Relaxed crystal structures

HoRhGe (Pnma), relaxed in r2SCAN:
{"group": "Pnma", "cell": {"a": 6.877, "b": 4.278, "c": 7.493}, "sites": [["Ho", "4c", 0.0021, 0.25, 0.1964], ["Rh", "4c", 0.1549, 0.25, 0.5679], ["Ge", "4c", 0.2883, 0.25, 0.8953]]}

NbIrGe (Pnma), relaxed in PBEsol:
{"group": "Pnma", "cell": {"a": 6.431, "b": 3.881, "c": 7.386}, "sites": [["Nb", "4c", 0.0265, 0.25, 0.1795], ["Ir", "4c", 0.1434, 0.25, 0.5611], ["Ge", "4c", 0.2582, 0.25, 0.8768]]}
